Relaxed crystal structures

MgCO3·5H2O (P1), relaxed in r2SCAN+rVV10:
{"group": "P1", "cell": {"a": 5.345, "b": 5.963, "c": 5.835, "alpha": 76.31, "beta": 114.49, "gamma": 96.66}, "sites": [["Mg", "1a", 0.0295, 0.0004, 0.0258], ["C", "1a", 0.4082, 0.6652, 0.4763], ["O", "1a", 0.3796, 0.8764, 0.3427], ["O", "1a", 0.5029, 0.5136, 0.4151], ["O", "1a", 0.3514, 0.6185, 0.6774], ["O", "1a", 0.1964, 0.3332, 0.0148], ["O", "1a", 0.8754, 0.6693, 1.0138], ["O", "1a", 0.8403, 0.0551, 0.252], ["O", "1a", 0.1979, 0.976, 0.768], ["O", "1a", 0.67, 0.1237, 0.7125], ["H", "1a", 0.331, 0.3917, 0.167], ["H", "1a", 0.2483, 0.4121, 0.8711], ["H", "1a", 0.971, 0.5409, 0.0101], ["H", "1a", 0.6794, 0.6365, 0.9231], ["H", "1a", 0.9602, 0.0491, 0.4335], ["H", "1a", 0.67, -0.025, 0.2543], ["H", "1a", 0.2371, 0.8283, 0.735], ["H", "1a", 0.3666, 1.0659, 0.7779], ["H", "1a", 0.6233, 0.2884, 0.6154], ["H", "1a", 0.5778, 0.0348, 0.5761]]}

NiCO3·5H2O (P1), relaxed in r2SCAN+rVV10:
{"group": "P1", "cell": {"a": 5.267, "b": 5.93, "c": 5.783, "alpha": 76.31, "beta": 114.45, "gamma": 95.72}, "sites": [["Ni", "1a", 0.0272, 0.0007, 0.025], ["C", "1a", 0.4143, 0.6657, 0.4745], ["O", "1a", 0.3892, 0.8808, 0.3437], ["O", "1a", 0.5093, 0.5138, 0.4098], ["O", "1a", 0.3555, 0.6168, 0.6764], ["O", "1a", 0.1841, 0.3356, 0.007], ["O", "1a", 0.8767, 0.6692, 0.0414], ["O", "1a", 0.8408, 0.0692, 0.248], ["O", "1a", 0.19, 0.9719, 0.7667], ["O", "1a", 0.6608, 0.1216, 0.717], ["H", "1a", 0.3291, 0.3828, 0.163], ["H", "1a", 0.2419, 0.4076, 0.8636], ["H", "1a", 0.9735, 0.548, 0.0197], ["H", "1a", 0.679, 0.6455, 0.9375], ["H", "1a", 0.9669, 0.0539, 0.4319], ["H", "1a", 0.6755, 0.9779, 0.2515], ["H", "1a", 0.2334, 0.8216, 0.7378], ["H", "1a", 0.3634, 0.0597, 0.7823], ["H", "1a", 0.6236, 0.2888, 0.6166], ["H", "1a", 0.5774, 0.0329, 0.5779]]}

Li2C2O4·10H2O (P-1), relaxed in r2SCAN+rVV10:
{"group": "P-1", "cell": {"a": 6.965, "b": 6.564, "c": 6.815, "alpha": 76.11, "beta": 106.17, "gamma": 100.13}, "sites": [["Li", "2i", 0.1404, 0.9697, 0.2169], ["C", "2i", 0.4235, 0.5313, 0.8926], ["O", "2i", 0.3597, 0.7091, 0.8535], ["O", "2i", 0.371, 0.4019, 0.7743], ["O", "2i", 0.1644, 0.0186, 0.9146], ["O", "2i", 0.0793, 0.7826, 0.4813], ["O", "2i", 0.4429, 0.8801, 0.3212], ["O", "2i", 0.2422, 0.2274, 0.3279], ["O", "2i", 0.0681, 0.5842, 0.1819], ["H", "2i", 0.2478, 0.1484, 0.8694], ["H", "2i", 0.2328, 0.9017, 0.9142], ["H", "2i", -0.0375, 0.7959, 0.528], ["H", "2i", 0.187, 0.7494, 0.6087], ["H", "2i", 0.4761, 0.7822, 0.2506], ["H", "2i", 0.5064, 1.0186, 0.2668], ["H", "2i", 0.3643, 0.2166, 0.4417], ["H", "2i", 0.2147, 0.3753, 0.2817], ["H", "2i", 0.9396, 0.5069, 0.1303], ["H", "2i", 0.0559, 0.6224, 0.3092]]}

Li2C2O4·10H2O (P-1), relaxed in r2SCAN+rVV10:
{"group": "P-1", "cell": {"a": 6.91, "b": 6.515, "c": 7.007, "alpha": 78.27, "beta": 106.24, "gamma": 93.12}, "sites": [["Li", "2i", 0.146, 0.9344, 0.2162], ["C", "2i", 0.4216, 0.5402, 0.8962], ["O", "2i", 0.3969, 0.7354, 0.8397], ["O", "2i", 0.3292, 0.4065, 0.7988], ["O", "2i", 0.1669, 0.0277, 0.9239], ["O", "2i", 0.0869, 0.7785, 0.4947], ["O", "2i", 0.4653, 0.8744, 0.3261], ["O", "2i", 0.2105, 0.2103, 0.3295], ["O", "2i", 0.108, 0.6118, 0.1646], ["H", "2i", 0.2451, 0.1536, 0.8925], ["H", "2i", 0.2391, 0.9117, 0.9063], ["H", "2i", 0.2072, 0.7572, 0.6122], ["H", "2i", 0.0826, 0.6576, 0.4325], ["H", "2i", 0.5133, 0.7757, 0.2614], ["H", "2i", 0.5033, 0.0124, 0.2628], ["H", "2i", 0.3371, 0.1837, 0.4381], ["H", "2i", 0.1069, 0.2041, 0.4039], ["H", "2i", 0.1651, 0.4698, 0.2256], ["H", "2i", 0.966, 0.5858, 0.1114]]}

Li2C2O4·10H2O (C2/m), relaxed in r2SCAN+rVV10:
{"group": "I2/m", "cell": {"a": 7.147, "b": 11.088, "c": 7.877, "beta": 90.21}, "sites": [["Li", "4g", 0, 0.1353, 0], ["C", "4i", 0.4931, 0, 0.3996], ["O", "4i", 0.3337, 0, 0.3332], ["O", "4i", 0.6471, 0, 0.3232], ["O", "4i", 0.2016, 0, 0.9925], ["O", "8j", 0.2549, 0.2678, 0.9377], ["O", "8j", 0.0636, 0.1723, 0.242], ["H", "4i", 0.2862, 0, 0.0896], ["H", "4i", 0.2781, 0, 0.8893], ["H", "8j", 0.2198, 0.3513, 0.9152], ["H", "8j", 0.2806, 0.2639, 0.0588], ["H", "8j", 0.1269, 0.106, 0.2983], ["H", "8j", 0.9565, 0.1965, 0.3117]]}

Li2C2O4·10H2O (P-1), relaxed in r2SCAN+rVV10:
{"group": "P-1", "cell": {"a": 6.036, "b": 7.497, "c": 8.047, "alpha": 66.58, "beta": 69, "gamma": 69.02}, "sites": [["Li", "2i", 0.1654, 0.214, 0.4479], ["H", "2i", 0.1589, 0.9559, 0.7845], ["H", "2i", 0.1709, 0.1636, 0.7819], ["H", "2i", 0.2095, 0.5503, 0.6518], ["H", "2i", 0.2548, 0.754, 0.4905], ["H", "2i", 0.2806, 0.7743, 0.0502], ["H", "2i", 0.2917, 0.9697, 0.2389], ["H", "2i", 0.316, 0.5057, 0.3653], ["H", "2i", 0.4745, 0.6078, 0.7709], ["H", "2i", 0.4803, 0.2162, 0.9261], ["H", "2i", 0.4835, 0.9753, 0.3226], ["C", "2i", 0.0062, 0.4, 0.9874], ["O", "2i", 0.1572, 0.6895, 0.9065], ["O", "2i", 0.1789, 0.6426, 0.5311], ["O", "2i", 0.1816, 0.3438, 0.8608], ["O", "2i", 0.2027, 0.0814, 0.7018], ["O", "2i", 0.3061, 0.9925, 0.3465], ["O", "2i", 0.3543, 0.8617, 0.0641], ["O", "2i", 0.3556, 0.406, 0.3023]]}

Li2C2O4·8H2O (P-1), relaxed in r2SCAN+rVV10:
{"group": "P-1", "cell": {"a": 6.135, "b": 5.85, "c": 6.875, "alpha": 101.65, "beta": 75.99, "gamma": 104.51}, "sites": [["Li", "1a", 0, 0, 0], ["Li", "1d", 0.5, 0, 0], ["C", "2i", 0.3693, 0.5013, 0.5218], ["O", "2i", 0.7039, 0.4241, 0.6035], ["O", "2i", 0.2472, 0.4251, 0.6815], ["O", "2i", 0.3202, 0.257, 0.0008], ["O", "2i", 0.8264, 0.2477, -0.0154], ["O", "2i", 0.9534, 0.0799, 0.3157], ["O", "2i", 0.406, 0.0469, 0.3128], ["H", "2i", 0.3196, 0.3803, 0.1192], ["H", "2i", 0.34, 0.3359, 0.8831], ["H", "2i", 0.8068, 0.3658, 0.1071], ["H", "2i", 0.8985, 0.3347, 0.8719], ["H", "2i", 0.9119, 0.223, 0.402], ["H", "2i", 0.8432, 0.9458, 0.3701], ["H", "2i", 0.2475, 0.0529, 0.3144], ["H", "2i", 0.3958, 0.8875, 0.3419]]}

Li2C2O4·8H2O (P-1), relaxed in r2SCAN+rVV10:
{"group": "P-1", "cell": {"a": 6.103, "b": 8.214, "c": 7.711, "alpha": 60.32, "beta": 53.54, "gamma": 52.79}, "sites": [["Li", "1a", 0, 0, 0], ["Li", "1d", 0.5, 0, 0], ["C", "2i", 0.1527, 0.4773, 0.4879], ["O", "2i", 0.1434, 0.5038, 0.6388], ["O", "2i", 0.6117, 0.5852, 0.683], ["O", "2i", 0.0437, 0.219, 0.0271], ["O", "2i", 0.5572, 0.2199, 0.0243], ["O", "2i", 0.8253, 0.9404, 0.3722], ["O", "2i", 0.3465, 0.8519, 0.3366], ["H", "2i", -0.1384, 0.2758, 0.1537], ["H", "2i", 0.0454, 0.3395, 0.9033], ["H", "2i", 0.4545, 0.2868, 0.1452], ["H", "2i", 0.567, 0.3362, 0.8977], ["H", "2i", 0.7296, 0.8518, 0.4926], ["H", "2i", 0.0223, 0.8835, 0.3724], ["H", "2i", 0.4917, 0.7044, 0.3632], ["H", "2i", 0.3025, 0.9077, 0.4458]]}

Li2C2O4·8H2O (P-1), relaxed in r2SCAN+rVV10:
{"group": "P-1", "cell": {"a": 6.213, "b": 5.919, "c": 6.857, "alpha": 101.07, "beta": 103.08, "gamma": 72.34}, "sites": [["Li", "1a", 0, 0, 0], ["Li", "1d", 0.5, 0, 0], ["C", "2i", 0.3771, 0.5147, 0.5204], ["O", "2i", 0.7933, 0.3925, 0.6045], ["O", "2i", 0.3667, 0.4393, 0.6774], ["O", "2i", 0.1876, 0.2728, -0.0123], ["O", "2i", 0.6941, 0.236, 0.9896], ["O", "2i", 0.0859, 0.0818, 0.3172], ["O", "2i", 0.5336, 0.0579, 0.3051], ["H", "2i", 0.19, 0.3974, 0.1028], ["H", "2i", 0.1565, 0.3538, 0.8703], ["H", "2i", 0.6759, 0.3504, 0.112], ["H", "2i", 0.6087, 0.32, 0.8741], ["H", "2i", 1.0021, 0.203, 0.4117], ["H", "2i", 0.1266, 0.9271, 0.3666], ["H", "2i", 0.3724, 0.0851, 0.3149], ["H", "2i", 0.6038, 0.9002, 0.3469]]}

NaLiC2O4·8H2O (P-1), relaxed in r2SCAN+rVV10:
{"group": "P-1", "cell": {"a": 6.423, "b": 5.874, "c": 7.091, "alpha": 100.62, "beta": 72.5, "gamma": 104.53}, "sites": [["Na", "1a", 0, 0, 0], ["Li", "1d", 0.5, 0, 0], ["C", "2i", 0.3732, 0.5033, 0.5261], ["O", "2i", 0.6913, 0.415, 0.5927], ["O", "2i", 0.2493, 0.4227, 0.6854], ["O", "2i", 0.3377, 0.2633, -0.0082], ["O", "2i", 0.813, 0.2683, 0.973], ["O", "2i", 0.9599, 0.1016, 0.3367], ["O", "2i", 0.4009, 0.0527, 0.3034], ["H", "2i", 0.3339, 0.3894, 0.1013], ["H", "2i", 0.3582, 0.3359, 0.8719], ["H", "2i", 0.7957, 0.3817, 0.0935], ["H", "2i", 0.9108, 0.353, 0.8633], ["H", "2i", 0.9056, 0.2385, 0.4196], ["H", "2i", 0.8519, 0.9641, 0.3879], ["H", "2i", 0.2484, 0.0655, 0.3151], ["H", "2i", 0.3877, 0.894, 0.335]]}

Li2C2O4·8H2O (P-1), relaxed in r2SCAN+rVV10:
{"group": "P-1", "cell": {"a": 6.234, "b": 5.931, "c": 6.825, "alpha": 94.39, "beta": 77.31, "gamma": 72.4}, "sites": [["Li", "2i", 0.7462, 0.0024, 0.0102], ["C", "2i", 0.8671, 0.5158, 0.5223], ["O", "2i", 0.2424, 0.3933, 0.6019], ["O", "2i", 0.7802, 0.4438, 0.6802], ["O", "2i", 0.9388, 0.2628, 0.0021], ["O", "2i", 0.4458, 0.2414, 0.9768], ["O", "2i", 0.6759, 0.0811, 0.3245], ["O", "2i", 0.1294, 0.0533, 0.2993], ["H", "2i", 0.8886, 0.3907, 0.1166], ["H", "2i", 0.9163, 0.338, 0.8821], ["H", "2i", 0.3706, 0.3568, 0.1022], ["H", "2i", 0.4571, 0.3337, 0.8666], ["H", "2i", 0.545, 0.2059, 0.4179], ["H", "2i", 0.6905, 0.9289, 0.3752], ["H", "2i", 0.9629, 0.082, 0.3138], ["H", "2i", 0.1802, 0.8969, 0.3405]]}

Li2C2O4·6H2O (P-1), relaxed in r2SCAN+rVV10:
{"group": "P-1", "cell": {"a": 8.307, "b": 5.896, "c": 5.765, "alpha": 77.29, "beta": 62.28, "gamma": 56.28}, "sites": [["Li", "2i", 0.1816, 0.0061, -0.0099], ["C", "2i", 0.4756, 0.1316, 0.9218], ["O", "2i", 0.3136, 0.2401, 0.8745], ["O", "2i", 0.598, 0.2169, 0.8541], ["O", "2i", 0.9572, 0.2443, 0.8283], ["O", "2i", 0.9293, 0.2814, 0.3561], ["O", "2i", 0.6036, 0.2655, 0.3259], ["H", "2i", 0.8543, 0.4236, 0.9188], ["H", "2i", 0.9502, 0.2624, 0.6589], ["H", "2i", 0.8831, 0.4634, 0.2907], ["H", "2i", 0.813, 0.2572, 0.3886], ["H", "2i", 0.5223, 0.4466, 0.2661], ["H", "2i", 0.5014, 0.2528, 0.494]]}

ZnCO3·5H2O (P1), relaxed in r2SCAN+rVV10:
{"group": "P1", "cell": {"a": 5.311, "b": 5.957, "c": 5.826, "alpha": 76.57, "beta": 114.32, "gamma": 95.93}, "sites": [["Zn", "1a", 0.0283, -0.0018, 0.0292], ["C", "1a", 0.4161, 0.6649, 0.4761], ["O", "1a", 0.3904, 0.8778, 0.3451], ["O", "1a", 0.5115, 0.5133, 0.4136], ["O", "1a", 0.3563, 0.618, 0.6757], ["O", "1a", 0.1943, 0.3374, 0.0105], ["O", "1a", 0.8755, 0.6634, 0.0334], ["O", "1a", 0.839, 0.0692, 0.2506], ["O", "1a", 0.1891, 0.9734, 0.7617], ["O", "1a", 0.6589, 0.1231, 0.7159], ["H", "1a", 0.3359, 0.3886, 0.1641], ["H", "1a", 0.2488, 0.4103, 0.867], ["H", "1a", 0.9738, 0.5416, 0.0169], ["H", "1a", 0.6797, 0.6384, 0.9304], ["H", "1a", 0.9633, 0.0547, 0.433], ["H", "1a", 0.6735, 0.9797, 0.2533], ["H", "1a", 0.233, 0.8242, 0.7331], ["H", "1a", 0.3605, 0.062, 0.7767], ["H", "1a", 0.621, 0.2888, 0.6161], ["H", "1a", 0.5769, 0.0338, 0.5786]]}

Li2C2O4·8H2O (P-1), relaxed in r2SCAN:
{"group": "P-1", "cell": {"a": 6.237, "b": 5.902, "c": 6.977, "alpha": 101.55, "beta": 75.05, "gamma": 104.25}, "sites": [["Li", "1a", 0, 0, 0], ["Li", "1d", 0.5, 0, 0], ["C", "2i", 0.3713, 0.5043, 0.5255], ["O", "2i", 0.7013, 0.4156, 0.593], ["O", "2i", 0.2519, 0.4272, 0.6845], ["O", "2i", 0.3199, 0.2574, 0.0001], ["O", "2i", 0.8268, 0.2467, 0.9873], ["O", "2i", 0.9493, 0.0738, 0.3137], ["O", "2i", 0.3997, 0.0447, 0.308], ["H", "2i", 0.3187, 0.3794, 0.1161], ["H", "2i", 0.34, 0.3354, 0.8835], ["H", "2i", 0.8059, 0.364, 0.1079], ["H", "2i", 0.9027, 0.3324, 0.876], ["H", "2i", 0.9009, 0.2127, 0.399], ["H", "2i", 0.843, 0.9385, 0.3659], ["H", "2i", 0.2431, 0.051, 0.3136], ["H", "2i", 0.3909, 0.8888, 0.3401]]}
